Relaxed structures from a DFT study of a vacancy of Ga paired with O in place of N at the 180° domain wall on (10-10) in wurtzite GaN

They can include metastable forms and reference structures, such as a clean host or a free molecule. Learned potentials proposed many of the starting structures, and made any amorphous part.

The defect with the wall at one place (Ga107N107O, charge -2), relaxed in r2SCAN+rVV10:
215
Lattice="10.3488 0 0 0 9.5308 0 0.0003 1.5883 24.8542" pbc="T T T"
N 2.86 2.296 0.972
Ga 4.839 2.296 0.965
N 8.033 2.296 0.974
Ga 10.014 2.296 0.968
N 2.861 5.473 0.975
Ga 4.84 5.473 0.968
N 8.032 5.473 0.975
Ga 10.012 5.473 0.976
N 2.86 8.649 0.973
Ga 4.839 8.649 0.965
N 8.033 8.649 0.974
Ga 10.014 8.65 0.968
Ga 2.231 0.707 1.837
Ga 7.406 0.707 1.837
Ga 2.231 3.884 1.839
Ga 7.405 3.884 1.839
Ga 2.231 7.061 1.839
Ga 7.405 7.061 1.839
N 0.29 0.707 1.87
N 5.464 0.707 1.866
N 0.29 3.882 1.873
N 5.464 3.883 1.868
N 0.29 7.062 1.873
N 5.464 7.062 1.868
N 2.866 0.707 3.694
Ga 4.814 0.707 3.696
N 8.04 0.707 3.694
Ga 9.988 0.707 3.697
N 2.866 3.884 3.695
Ga 4.813 3.884 3.697
N 8.04 3.884 3.696
Ga 9.988 3.883 3.699
N 2.866 7.061 3.695
Ga 4.813 7.061 3.697
N 8.04 7.061 3.696
Ga 9.988 7.062 3.699
N 0.278 2.295 4.614
Ga 2.226 2.295 4.597
N 5.453 2.295 4.612
Ga 7.4 2.295 4.597
N 0.278 5.472 4.613
Ga 2.226 5.472 4.596
N 5.453 5.472 4.611
Ga 7.4 5.472 4.597
Ga 2.226 8.65 4.596
N 5.453 8.65 4.611
Ga 7.4 8.65 4.596
N 0.279 8.65 4.613
N 2.875 2.295 6.438
N 8.049 2.295 6.439
N 2.876 5.472 6.438
N 8.049 5.472 6.439
N 2.876 8.65 6.438
N 8.049 8.65 6.439
Ga 4.816 2.295 6.455
Ga 9.991 2.295 6.456
Ga 4.817 5.472 6.454
Ga 9.991 5.472 6.454
Ga 4.817 8.65 6.454
Ga 9.991 8.65 6.455
N 0.269 0.707 7.333
Ga 2.249 0.707 7.327
N 5.443 0.707 7.334
Ga 7.423 0.707 7.328
N 0.269 3.884 7.333
Ga 2.249 3.884 7.327
N 5.443 3.884 7.334
Ga 7.423 3.884 7.328
N 0.27 7.061 7.329
Ga 2.25 7.061 7.325
N 5.443 7.061 7.332
Ga 7.423 7.061 7.327
Ga 0.337 0.707 9.282
N 2.317 0.707 9.264
Ga 5.512 0.707 9.283
N 7.491 0.707 9.265
Ga 0.337 3.884 9.282
N 2.317 3.884 9.264
Ga 5.512 3.884 9.283
N 7.491 3.884 9.265
Ga 0.337 7.061 9.276
N 2.317 7.061 9.262
Ga 5.512 7.061 9.281
N 7.491 7.061 9.264
Ga 2.942 2.296 10.156
N 4.883 2.296 10.16
Ga 8.116 2.296 10.158
N 10.057 2.296 10.157
Ga 2.942 5.473 10.156
N 4.883 5.473 10.158
Ga 8.115 5.473 10.156
N 10.057 5.475 10.153
Ga 2.942 8.649 10.156
N 4.883 8.649 10.158
Ga 8.116 8.649 10.157
N 10.057 8.647 10.153
Ga 0.355 2.296 12.01
N 2.302 2.296 11.985
Ga 5.53 2.296 12.014
N 7.477 2.296 11.99
Ga 0.358 5.478 12.003
N 2.304 5.474 11.985
Ga 5.53 5.473 12.011
N 7.476 5.472 11.987
Ga 0.358 8.644 12.004
N 2.304 8.648 11.985
Ga 5.53 8.648 12.011
N 7.476 8.649 11.987
Ga 2.932 3.882 12.923
N 4.884 3.887 12.902
Ga 8.117 3.884 12.922
N 10.065 3.893 12.888
Ga 2.934 7.061 12.924
N 4.885 7.061 12.906
Ga 8.111 7.061 12.921
N 10.061 7.061 12.905
Ga 2.932 10.24 12.923
N 4.884 10.235 12.902
Ga 8.117 10.237 12.922
N 10.065 10.229 12.888
Ga 0.349 3.905 14.75
N 2.28 3.878 14.735
N 7.476 3.889 14.738
N 2.292 7.061 14.74
N 7.466 7.061 14.736
Ga 0.349 10.216 14.75
N 2.28 10.244 14.735
N 7.476 10.233 14.738
Ga 5.523 3.883 14.758
Ga 0.343 7.061 14.771
Ga 5.516 7.061 14.764
Ga 5.523 10.238 14.758
O 9.949 2.296 15.38
N 4.897 2.296 15.629
Ga 2.913 2.296 15.716
Ga 8.069 2.296 15.691
Ga 2.919 5.465 15.683
N 4.872 5.471 15.654
Ga 8.101 5.474 15.683
N 10.048 5.464 15.654
Ga 8.101 8.648 15.683
Ga 2.919 8.657 15.683
N 4.872 8.651 15.654
N 10.048 8.658 15.654
N 2.423 2.296 17.485
Ga 5.474 2.296 17.509
N 7.443 2.296 17.492
Ga 0.333 5.419 17.533
N 2.292 5.476 17.494
Ga 5.514 5.469 17.512
N 7.448 5.479 17.488
N 2.292 8.645 17.494
N 7.448 8.643 17.488
Ga 0.333 8.703 17.533
Ga 5.514 8.653 17.512
Ga 2.885 3.844 18.389
N 4.88 3.901 18.426
Ga 8.155 3.875 18.409
Ga 2.915 7.061 18.407
N 4.869 7.061 18.416
Ga 8.131 7.061 18.398
N 10.068 7.061 18.389
N 4.88 10.221 18.426
Ga 8.155 10.247 18.409
Ga 2.885 10.278 18.389
N 10.002 3.981 18.469
N 10.002 10.141 18.469
Ga 0.327 3.866 20.186
Ga 5.516 3.885 20.242
Ga 0.325 7.061 20.229
Ga 5.523 7.061 20.241
N 7.473 7.061 20.245
Ga 5.516 10.237 20.242
Ga 0.327 10.255 20.186
N 2.29 3.887 20.257
N 7.451 3.879 20.262
N 2.287 7.061 20.251
N 2.29 10.235 20.257
N 7.451 10.242 20.262
Ga 2.926 2.296 21.134
Ga 8.119 2.296 21.14
Ga 2.929 5.468 21.138
Ga 8.133 5.463 21.132
Ga 2.929 8.653 21.138
Ga 8.133 8.659 21.132
N 4.874 2.296 21.173
N 10.057 2.296 21.181
N 4.879 5.478 21.173
N 10.068 5.478 21.193
N 4.879 8.644 21.173
N 10.068 8.644 21.193
Ga 0.351 2.295 22.987
N 2.293 2.295 23.003
Ga 5.528 2.295 22.991
N 7.467 2.295 23.006
Ga 0.354 5.476 22.998
N 2.297 5.474 23.005
Ga 5.532 5.473 22.993
N 7.47 5.474 22.998
Ga 0.354 8.646 22.998
N 2.297 8.648 23.005
Ga 5.532 8.648 22.993
N 7.47 8.648 22.998
Ga 2.925 3.884 23.865
N 4.905 3.885 23.892
Ga 8.104 3.885 23.864
N 10.082 3.884 23.9
Ga 2.929 7.061 23.868
N 4.908 7.061 23.896
Ga 8.108 7.061 23.864
N 10.085 7.061 23.912
Ga 2.925 10.238 23.865
N 4.905 10.237 23.892
Ga 8.104 10.236 23.864
N 10.082 10.238 23.9

The defect with the wall at one place (Ga107N107O, charge -2), relaxed in r2SCAN+rVV10:
215
Lattice="10.3488 0 0 0 9.5308 0 0.0003 1.5883 24.8542" pbc="T T T"
N 2.853 2.295 0.969
Ga 4.832 2.294 0.986
N 8.026 2.294 0.968
Ga 10.006 2.294 0.981
N 2.853 5.472 0.971
Ga 4.832 5.471 0.988
N 8.026 5.471 0.97
Ga 10.006 5.471 0.987
N 2.853 8.648 0.97
Ga 4.832 8.648 0.988
N 8.026 8.648 0.969
Ga 10.007 8.648 0.987
N 0.287 0.709 1.858
Ga 2.228 0.706 1.861
N 5.46 0.707 1.863
Ga 7.401 0.707 1.861
N 0.287 3.88 1.858
Ga 2.228 3.882 1.862
N 5.46 3.882 1.863
Ga 7.401 3.882 1.861
N 0.287 7.06 1.862
Ga 2.228 7.06 1.863
N 5.46 7.06 1.865
Ga 7.402 7.06 1.861
N 2.867 0.706 3.692
Ga 4.813 0.707 3.716
N 8.039 0.707 3.69
Ga 9.985 0.712 3.708
N 2.867 3.883 3.692
Ga 4.813 3.882 3.716
N 8.039 3.881 3.69
Ga 9.985 3.877 3.709
N 2.866 7.06 3.695
Ga 4.814 7.06 3.719
N 8.041 7.06 3.69
Ga 9.988 7.06 3.715
N 0.282 2.294 4.61
Ga 2.233 2.295 4.626
N 5.458 2.295 4.61
Ga 7.409 2.294 4.628
N 0.279 5.463 4.593
Ga 2.226 5.471 4.626
N 5.46 5.469 4.606
Ga 7.411 5.473 4.628
Ga 2.226 8.649 4.626
Ga 7.411 8.646 4.628
N 0.279 8.657 4.593
N 5.46 8.651 4.606
N 2.877 2.295 6.441
N 8.051 2.295 6.445
N 2.868 5.467 6.443
N 8.063 5.478 6.44
N 8.063 8.642 6.44
N 2.868 8.653 6.443
Ga 4.827 2.295 6.469
Ga 10 2.295 6.475
Ga 4.821 5.472 6.462
Ga 9.994 5.45 6.455
Ga 4.821 8.648 6.462
Ga 9.994 8.67 6.455
O 0.395 7.06 7.085
N 5.446 7.06 7.334
N 0.295 0.698 7.358
Ga 2.242 0.708 7.388
N 5.472 0.704 7.359
Ga 7.424 0.699 7.387
N 0.295 3.892 7.358
Ga 2.242 3.881 7.388
N 5.472 3.885 7.359
Ga 7.424 3.89 7.387
Ga 2.275 7.06 7.396
Ga 7.43 7.06 7.42
N 2.896 0.713 9.193
Ga 4.83 0.703 9.217
N 8.051 0.71 9.199
Ga 10.011 0.653 9.237
N 2.896 3.877 9.193
Ga 4.83 3.887 9.217
N 8.051 3.879 9.199
Ga 10.011 3.936 9.237
N 2.9 7.06 9.197
Ga 4.87 7.06 9.214
N 7.921 7.06 9.189
N 0.276 2.295 10.093
Ga 2.213 2.295 10.102
N 5.475 2.295 10.12
Ga 7.428 2.295 10.111
Ga 2.188 5.48 10.113
N 5.463 5.454 10.131
Ga 7.459 5.512 10.094
Ga 2.189 8.639 10.113
Ga 7.459 8.608 10.094
N 5.463 8.666 10.131
N 0.341 5.375 10.172
N 0.342 8.746 10.173
N 2.871 2.295 11.949
Ga 4.821 2.295 11.946
Ga 10.019 2.294 11.933
Ga 4.828 5.47 11.946
Ga 10.017 5.489 11.89
Ga 4.828 8.649 11.946
Ga 10.017 8.631 11.89
N 8.057 2.295 11.955
N 2.893 5.476 11.966
N 8.053 5.469 11.962
N 2.893 8.644 11.966
N 8.053 8.651 11.962
Ga 2.211 3.892 12.836
Ga 7.415 3.887 12.842
Ga 2.225 7.06 12.844
Ga 7.418 7.06 12.839
Ga 2.211 10.228 12.836
Ga 7.415 10.233 12.842
N 0.276 3.877 12.898
N 5.464 3.877 12.878
N 0.287 7.06 12.885
N 5.47 7.06 12.877
N 0.276 10.242 12.898
N 5.464 10.242 12.878
N 2.873 3.881 14.703
Ga 4.812 3.882 14.698
N 8.047 3.881 14.709
Ga 9.99 3.88 14.702
N 2.877 7.06 14.711
Ga 4.816 7.06 14.695
N 8.05 7.06 14.708
Ga 9.993 7.06 14.692
N 2.873 10.238 14.703
Ga 4.812 10.238 14.698
N 8.047 10.239 14.709
Ga 9.99 10.24 14.702
N 0.259 2.294 15.617
Ga 2.236 2.294 15.569
N 5.436 2.294 15.601
Ga 7.415 2.294 15.572
N 0.262 5.472 15.605
Ga 2.24 5.47 15.569
N 5.439 5.471 15.597
Ga 7.419 5.472 15.57
N 0.262 8.648 15.605
Ga 2.239 8.649 15.569
N 5.439 8.649 15.597
Ga 7.419 8.648 15.569
Ga 0.332 2.294 17.535
N 2.312 2.294 17.534
Ga 5.503 2.294 17.527
N 7.483 2.294 17.534
Ga 0.33 5.471 17.528
N 2.311 5.471 17.533
Ga 5.505 5.471 17.524
N 7.484 5.471 17.532
Ga 0.33 8.648 17.527
N 2.311 8.649 17.533
Ga 5.505 8.648 17.524
N 7.484 8.648 17.532
Ga 2.939 3.883 18.398
N 4.88 3.884 18.427
Ga 8.113 3.883 18.398
N 10.054 3.884 18.433
Ga 2.938 7.06 18.396
N 4.88 7.06 18.426
Ga 8.113 7.06 18.397
N 10.054 7.06 18.43
Ga 2.939 10.236 18.398
N 4.88 10.236 18.427
Ga 8.113 10.236 18.398
N 10.054 10.235 18.432
Ga 0.356 3.883 20.259
N 2.304 3.883 20.255
Ga 5.53 3.883 20.256
N 7.478 3.883 20.255
Ga 0.356 7.06 20.257
N 2.304 7.06 20.254
Ga 5.53 7.06 20.255
N 7.478 7.06 20.253
Ga 0.356 10.236 20.259
N 2.304 10.236 20.255
Ga 5.531 10.236 20.256
N 7.478 10.236 20.255
Ga 2.944 2.294 21.156
N 4.891 2.294 21.171
Ga 8.118 2.294 21.156
N 10.065 2.294 21.172
Ga 2.944 5.472 21.156
N 4.891 5.472 21.171
Ga 8.118 5.472 21.155
N 10.065 5.472 21.172
Ga 2.944 8.648 21.156
N 4.891 8.648 21.171
Ga 8.118 8.648 21.156
N 10.065 8.647 21.173
Ga 0.353 2.294 23.014
N 2.295 2.294 22.998
Ga 5.527 2.294 23.014
N 7.468 2.294 22.997
Ga 0.353 5.472 23.014
N 2.295 5.472 22.998
Ga 5.527 5.472 23.014
N 7.468 5.472 22.997
Ga 0.353 8.648 23.015
N 2.295 8.648 22.998
Ga 5.527 8.648 23.015
N 7.469 8.648 22.998
Ga 2.92 3.883 23.886
N 4.9 3.883 23.892
Ga 8.094 3.883 23.885
N 10.074 3.883 23.889
Ga 2.921 7.06 23.887
N 4.901 7.06 23.893
Ga 8.095 7.06 23.887
N 10.075 7.06 23.893
Ga 2.92 10.236 23.887
N 4.901 10.236 23.893
Ga 8.095 10.236 23.887
N 10.075 10.236 23.893

The defect with the wall at one place (Ga107N107O, charge -2), relaxed in r2SCAN+rVV10:
215
Lattice="10.3488 0 0 0 9.5308 0 0.0003 1.5883 24.8542" pbc="T T T"
N 2.858 2.295 0.968
Ga 4.838 2.295 0.977
N 8.032 2.295 0.968
Ga 10.012 2.294 0.977
N 2.858 5.472 0.968
Ga 4.838 5.473 0.977
N 8.031 5.473 0.968
Ga 10.012 5.473 0.977
N 2.858 8.649 0.968
Ga 4.838 8.649 0.977
N 8.031 8.649 0.968
Ga 10.012 8.649 0.979
Ga 2.231 3.884 1.849
Ga 7.405 3.884 1.849
N 0.289 0.706 1.863
Ga 2.231 0.707 1.85
N 5.464 0.707 1.862
Ga 7.405 0.706 1.851
N 0.29 3.884 1.859
N 5.464 3.884 1.86
N 0.289 7.061 1.863
Ga 2.231 7.06 1.85
N 5.464 7.061 1.862
Ga 7.405 7.061 1.851
N 2.868 0.707 3.69
Ga 4.815 0.706 3.708
N 8.042 0.707 3.69
Ga 9.99 0.706 3.709
N 2.868 3.884 3.688
Ga 4.815 3.884 3.705
N 8.041 3.884 3.688
Ga 9.989 3.884 3.703
N 2.868 7.06 3.69
Ga 4.815 7.061 3.708
N 8.042 7.061 3.69
Ga 9.99 7.061 3.709
N 0.281 2.298 4.601
Ga 2.228 2.296 4.608
N 5.455 2.296 4.604
Ga 7.403 2.295 4.608
N 0.281 5.469 4.601
Ga 2.228 5.471 4.608
N 5.455 5.471 4.604
Ga 7.402 5.472 4.608
N 0.281 8.649 4.607
Ga 2.228 8.649 4.609
N 5.456 8.649 4.606
Ga 7.404 8.649 4.61
N 2.88 2.297 6.435
N 8.053 2.296 6.434
N 2.88 5.47 6.435
N 8.053 5.471 6.434
N 2.882 8.649 6.433
N 8.054 8.649 6.437
Ga 4.82 2.296 6.463
Ga 9.995 2.299 6.46
Ga 4.82 5.471 6.463
Ga 9.995 5.468 6.46
Ga 4.822 8.649 6.467
Ga 9.996 8.649 6.473
N 0.279 0.714 7.314
Ga 2.253 0.706 7.336
N 5.451 0.71 7.323
Ga 7.432 0.707 7.341
N 0.272 3.884 7.331
Ga 2.25 3.884 7.343
N 5.447 3.884 7.329
Ga 7.426 3.884 7.34
N 0.279 7.053 7.314
Ga 2.253 7.061 7.336
N 5.451 7.057 7.323
Ga 7.432 7.06 7.341
Ga 0.341 0.73 9.284
N 2.297 0.7 9.262
Ga 5.508 0.708 9.287
N 7.489 0.713 9.265
Ga 0.332 3.884 9.303
N 2.31 3.883 9.268
Ga 5.503 3.884 9.293
N 7.483 3.883 9.264
Ga 0.341 7.037 9.284
N 2.297 7.067 9.262
Ga 5.508 7.059 9.287
N 7.489 7.054 9.265
O 9.935 8.649 9.843
N 4.891 8.649 10.127
Ga 2.924 2.288 10.173
N 4.867 2.294 10.154
Ga 8.105 2.297 10.174
N 10.043 2.288 10.155
Ga 2.924 5.479 10.173
N 4.867 5.473 10.154
Ga 8.105 5.47 10.174
N 10.043 5.479 10.155
Ga 2.92 8.649 10.207
Ga 8.066 8.649 10.178
Ga 0.338 2.243 12.039
N 2.294 2.299 11.992
Ga 5.519 2.292 12.016
N 7.449 2.301 11.985
Ga 0.338 5.524 12.039
N 2.294 5.468 11.992
Ga 5.519 5.475 12.016
N 7.449 5.465 11.985
N 2.425 8.649 11.98
Ga 5.478 8.649 12.012
N 7.445 8.649 11.988
Ga 2.913 3.883 12.904
N 4.868 3.883 12.913
Ga 8.128 3.883 12.895
N 10.066 3.883 12.887
N 4.879 7.043 12.923
Ga 2.881 7.101 12.886
Ga 8.152 7.069 12.905
Ga 2.881 10.196 12.886
Ga 8.152 10.229 12.905
N 4.879 10.255 12.922
N 10 6.965 12.963
N 10.001 10.331 12.962
Ga 0.323 3.883 14.726
N 2.283 3.883 14.749
Ga 5.521 3.883 14.738
N 7.469 3.883 14.743
Ga 0.325 7.079 14.68
Ga 5.514 7.059 14.738
Ga 0.325 10.218 14.68
Ga 5.514 10.238 14.738
N 2.287 7.058 14.755
N 7.448 7.065 14.758
N 2.287 10.24 14.755
N 7.448 10.233 14.758
Ga 2.919 2.29 15.643
Ga 8.123 2.285 15.637
Ga 2.919 5.476 15.643
Ga 8.123 5.481 15.637
Ga 2.916 8.649 15.64
Ga 8.11 8.649 15.644
N 4.873 2.3 15.669
N 10.062 2.3 15.689
N 4.873 5.466 15.669
N 10.062 5.467 15.689
N 4.868 8.649 15.669
N 10.051 8.649 15.677
Ga 0.347 2.298 17.486
N 2.299 2.297 17.507
Ga 5.524 2.296 17.481
N 7.472 2.296 17.499
Ga 0.347 5.469 17.486
N 2.3 5.47 17.507
Ga 5.524 5.471 17.481
N 7.472 5.471 17.499
Ga 0.345 8.649 17.476
N 2.296 8.649 17.506
Ga 5.522 8.649 17.479
N 7.469 8.649 17.507
Ga 2.94 3.883 18.401
N 4.889 3.883 18.421
Ga 8.117 3.883 18.395
N 10.063 3.883 18.437
Ga 2.937 7.061 18.397
N 4.887 7.06 18.418
Ga 8.115 7.059 18.396
N 10.062 7.061 18.425
Ga 2.937 10.237 18.397
N 4.887 10.238 18.418
Ga 8.115 10.238 18.396
N 10.062 10.237 18.425
Ga 0.354 3.883 20.247
Ga 5.529 3.883 20.24
Ga 0.353 7.061 20.24
Ga 5.529 7.06 20.237
Ga 0.353 10.237 20.24
Ga 5.529 10.237 20.237
N 2.306 3.883 20.256
N 7.479 3.883 20.252
N 2.304 7.06 20.253
N 7.478 7.059 20.252
N 2.304 10.238 20.253
N 7.478 10.238 20.252
Ga 2.948 2.294 21.149
Ga 8.123 2.295 21.148
Ga 2.948 5.472 21.149
Ga 8.123 5.472 21.148
Ga 2.948 8.649 21.148
Ga 8.123 8.649 21.146
N 4.895 2.294 21.169
N 10.069 2.293 21.175
N 4.895 5.472 21.169
N 10.069 5.473 21.175
N 4.894 8.649 21.168
N 10.069 8.649 21.173
Ga 0.357 2.294 23.006
N 2.299 2.295 22.998
Ga 5.532 2.295 23.003
N 7.473 2.295 22.997
Ga 0.357 5.473 23.006
N 2.299 5.472 22.998
Ga 5.532 5.472 23.003
N 7.473 5.472 22.997
Ga 0.357 8.649 23.004
N 2.299 8.649 22.997
Ga 5.532 8.649 23.002
N 7.473 8.649 22.996
Ga 2.927 3.883 23.877
N 4.906 3.883 23.89
Ga 8.101 3.883 23.877
N 10.081 3.883 23.892
Ga 2.927 7.061 23.877
N 4.907 7.061 23.89
Ga 8.101 7.061 23.876
N 10.081 7.061 23.892
Ga 2.927 10.237 23.877
N 4.907 10.237 23.891
Ga 8.101 10.237 23.877
N 10.081 10.237 23.893

The defect with the wall at one place (Ga107N107O, charge -2), relaxed in r2SCAN+rVV10:
215
Lattice="10.3488 0 0 0 9.5308 0 0.0003 1.5883 24.8542" pbc="T T T"
N 2.848 2.295 0.967
Ga 4.828 2.294 0.979
N 8.022 2.295 0.969
Ga 10.002 2.294 0.977
N 2.848 5.472 0.967
Ga 4.828 5.472 0.98
N 8.022 5.472 0.968
Ga 10.002 5.472 0.977
N 2.848 8.648 0.967
Ga 4.828 8.648 0.98
N 8.022 8.648 0.968
Ga 10.002 8.648 0.978
Ga 2.22 0.706 1.85
Ga 2.22 3.883 1.849
Ga 2.22 7.06 1.85
N 0.278 0.706 1.862
N 5.452 0.706 1.866
Ga 7.394 0.706 1.851
N 0.278 3.883 1.859
N 5.452 3.883 1.866
Ga 7.393 3.883 1.851
N 0.278 7.06 1.863
N 5.452 7.06 1.867
Ga 7.394 7.06 1.851
N 2.851 0.706 3.689
Ga 4.797 0.706 3.709
N 8.025 0.706 3.692
Ga 9.972 0.707 3.703
N 2.852 3.883 3.688
Ga 4.798 3.883 3.708
N 8.024 3.883 3.692
Ga 9.971 3.883 3.698
N 2.851 7.06 3.689
Ga 4.797 7.06 3.709
N 8.025 7.06 3.692
Ga 9.972 7.06 3.704
N 0.264 2.298 4.598
Ga 2.215 2.295 4.614
N 5.437 2.295 4.61
Ga 7.387 2.294 4.617
N 0.264 5.469 4.598
Ga 2.215 5.471 4.614
N 5.437 5.471 4.61
Ga 7.387 5.473 4.618
N 0.263 8.649 4.601
Ga 2.214 8.649 4.614
N 5.437 8.649 4.611
Ga 7.387 8.649 4.617
N 2.85 2.294 6.438
N 8.021 2.292 6.444
Ga 9.972 2.302 6.445
N 2.85 5.472 6.438
N 8.021 5.474 6.445
Ga 9.972 5.465 6.445
N 2.849 8.649 6.437
N 8.021 8.648 6.443
Ga 9.972 8.649 6.45
Ga 4.799 2.294 6.463
Ga 4.799 5.472 6.463
Ga 4.799 8.649 6.464
N 0.258 0.715 7.328
N 0.258 7.052 7.328
Ga 2.205 0.704 7.369
N 5.434 0.708 7.363
Ga 7.38 0.702 7.379
N 0.262 3.883 7.352
Ga 2.21 3.883 7.367
N 5.437 3.883 7.361
Ga 7.382 3.883 7.37
Ga 2.205 7.062 7.369
N 5.434 7.059 7.363
Ga 7.38 7.065 7.379
N 2.831 0.697 9.185
Ga 4.775 0.697 9.229
N 8.052 0.693 9.199
Ga 9.978 0.737 9.185
N 2.862 3.883 9.185
Ga 4.803 3.883 9.229
N 8.037 3.883 9.187
Ga 9.982 3.883 9.226
Ga 9.978 7.029 9.185
N 2.831 7.069 9.185
Ga 4.775 7.069 9.229
N 8.052 7.073 9.199
O 0.317 8.649 9.828
N 0.263 2.287 10.074
Ga 2.237 2.292 10.094
N 5.429 2.287 10.083
Ga 7.414 2.29 10.099
N 0.263 5.479 10.073
Ga 2.237 5.474 10.094
N 5.429 5.479 10.083
Ga 7.414 5.476 10.099
N 5.442 8.649 10.06
Ga 7.403 8.648 10.141
Ga 2.205 8.649 10.171
N 2.745 8.648 11.911
N 2.314 2.303 12.011
N 7.481 2.296 12.017
N 2.314 5.464 12.011
N 7.481 5.47 12.017
Ga 5.355 8.649 12.03
N 7.391 8.649 12.047
Ga 0.32 2.242 12.059
Ga 5.52 2.291 12.054
Ga 0.32 5.524 12.059
Ga 5.52 5.475 12.054
Ga 2.933 3.883 12.892
N 4.877 3.883 12.92
Ga 8.144 3.883 12.884
N 10.073 3.883 12.888
N 10.03 7.001 12.947
Ga 2.91 7.071 12.881
Ga 8.172 7.093 12.881
Ga 2.91 10.226 12.881
Ga 8.172 10.204 12.882
N 10.03 10.295 12.946
N 4.88 7.019 12.955
N 4.88 10.278 12.955
Ga 0.343 3.883 14.729
N 2.301 3.883 14.744
Ga 5.538 3.883 14.748
N 7.484 3.883 14.741
Ga 0.337 7.081 14.678
N 2.299 7.062 14.744
Ga 0.337 10.216 14.678
N 2.299 10.235 14.744
Ga 5.545 7.057 14.751
N 7.476 7.063 14.758
Ga 5.545 10.24 14.751
N 7.476 10.234 14.758
Ga 2.933 2.288 15.638
Ga 8.136 2.287 15.634
Ga 2.933 5.478 15.638
Ga 8.136 5.48 15.634
Ga 2.934 8.649 15.634
Ga 8.125 8.649 15.643
N 4.888 2.3 15.676
N 10.077 2.299 15.683
N 4.888 5.466 15.676
N 10.077 5.467 15.683
N 4.886 8.649 15.671
N 10.066 8.649 15.676
Ga 0.358 2.297 17.483
N 2.31 2.295 17.502
Ga 5.536 2.296 17.487
N 7.483 2.296 17.499
Ga 0.358 5.469 17.484
N 2.31 5.471 17.502
Ga 5.536 5.47 17.487
N 7.483 5.47 17.499
Ga 0.357 8.648 17.475
N 2.308 8.649 17.501
Ga 5.533 8.649 17.483
N 7.48 8.649 17.508
Ga 2.948 3.883 18.397
N 4.897 3.883 18.425
Ga 8.126 3.883 18.396
N 10.073 3.883 18.433
Ga 2.946 7.06 18.395
N 4.896 7.059 18.421
Ga 8.123 7.059 18.396
N 10.072 7.06 18.424
Ga 2.946 10.236 18.395
N 4.896 10.237 18.421
Ga 8.123 10.238 18.396
N 10.072 10.237 18.424
Ga 0.359 3.883 20.246
Ga 5.534 3.883 20.243
Ga 0.358 7.06 20.24
Ga 5.533 7.06 20.24
Ga 0.357 10.237 20.24
Ga 5.533 10.237 20.24
N 2.31 3.883 20.253
N 7.484 3.883 20.253
N 2.309 7.06 20.251
N 7.483 7.059 20.252
N 2.309 10.237 20.251
N 7.483 10.238 20.252
Ga 2.951 2.294 21.148
Ga 8.126 2.295 21.148
Ga 2.95 5.472 21.148
Ga 8.126 5.471 21.148
Ga 2.95 8.649 21.147
Ga 8.125 8.649 21.147
N 4.897 2.294 21.172
N 10.072 2.293 21.174
N 4.897 5.472 21.172
N 10.072 5.473 21.174
N 4.897 8.649 21.17
N 10.071 8.649 21.172
Ga 0.355 2.294 23.006
N 2.297 2.294 22.996
Ga 5.53 2.294 23.006
N 7.471 2.295 22.997
Ga 0.355 5.472 23.006
N 2.297 5.472 22.996
Ga 5.53 5.472 23.006
N 7.471 5.471 22.997
Ga 0.355 8.649 23.005
N 2.297 8.649 22.995
Ga 5.53 8.648 23.005
N 7.471 8.648 22.995
Ga 2.923 3.883 23.876
N 4.903 3.883 23.894
Ga 8.097 3.883 23.877
N 10.077 3.883 23.893
Ga 2.923 7.06 23.876
N 4.903 7.06 23.894
Ga 8.097 7.06 23.877
N 10.077 7.061 23.893
Ga 2.923 10.237 23.876
N 4.903 10.236 23.894
Ga 8.097 10.237 23.877
N 10.077 10.236 23.894
